V2ReS6 (Cm)

V2ReS6 was built from Ta2ReS6 (Cm; itself a constructed crystal) by replacing Ta by V.

The geometry is from r2SCAN+D3(BJ) (500 eV cutoff) under symmetry constraints. Values from the hybrid HSE06+D3(BJ) and rVV10 follow a separate relaxation.

Computing times, on virtual CPUs of a shared AMD EPYC server
Method | k-points | One run
r2SCAN+D3(BJ) | 7×7×5 | 69 s on 1 CPU
rVV10 | 7×7×5 | 52 s on 1 CPU
r2SCAN+D3(BJ) (second run) | 7×7×5 | 58 s on 1 CPU
HSE06+D3(BJ) | 7×7×5 | 77 s on 4 CPUs
One run is the wall time to compute the 9-atom cell from scratch, at fixed geometry with those k-points, plus any analysis of its bands, orbitals and charges, which differs between methods.

The formation energy's elemental references include the S8 molecule. HSE06+D3(BJ): In tests on layered crystals, this functional made a layer's own lattice about 1% too small, and put the layers about 3% too close. HSE06+D3(BJ) tends to make a metal's bands too wide and its moments too large, so a GGA is often nearer to measurement. The density of states is a broadened average over interpolated bands, and can be 20% or more from the value at the Fermi level itself.

Monoclinic, Cm (No. 8), with a = 5.427 Å, b = 9.402 Å, c = 6.208 Å, β = 106.9°
S 2a (0.754, 0, 0.749), 2a (0.920, 0, 0.251), 4b (0.248, 0.169, 0.750), 4b (0.415, 0.168, 0.251)
V 4b (0.500, 1/3, 0.000)
Re 2a (0.500, 0, 0.000)

Formation energy (eV/atom): r2SCAN+D3(BJ) gives −1.028, HSE06+D3(BJ) gives −1.045, rVV10 gives −0.928
Volume per atom (Å³): r2SCAN+D3(BJ) gives 16.84, HSE06+D3(BJ) gives 15.54, rVV10 gives 17.54
Bulk modulus (GPa): r2SCAN+D3(BJ) gives 59, rVV10 gives 56
Density of states at E_F (states/eV per atom): r2SCAN+D3(BJ) gives 0.41, HSE06+D3(BJ) gives 0.30, rVV10 gives 0.47
Shear modulus (GPa): r2SCAN+D3(BJ) gives 40, rVV10 gives 34
Highest phonon at Γ (cm⁻¹): rVV10 gives 419

It has no band gap in r2SCAN+D3(BJ), and the states at the Fermi level are mainly V d and Re d. It has none in HSE06+D3(BJ) either.

At 0 K, rVV10 finds no imaginary vibration at the zone centre.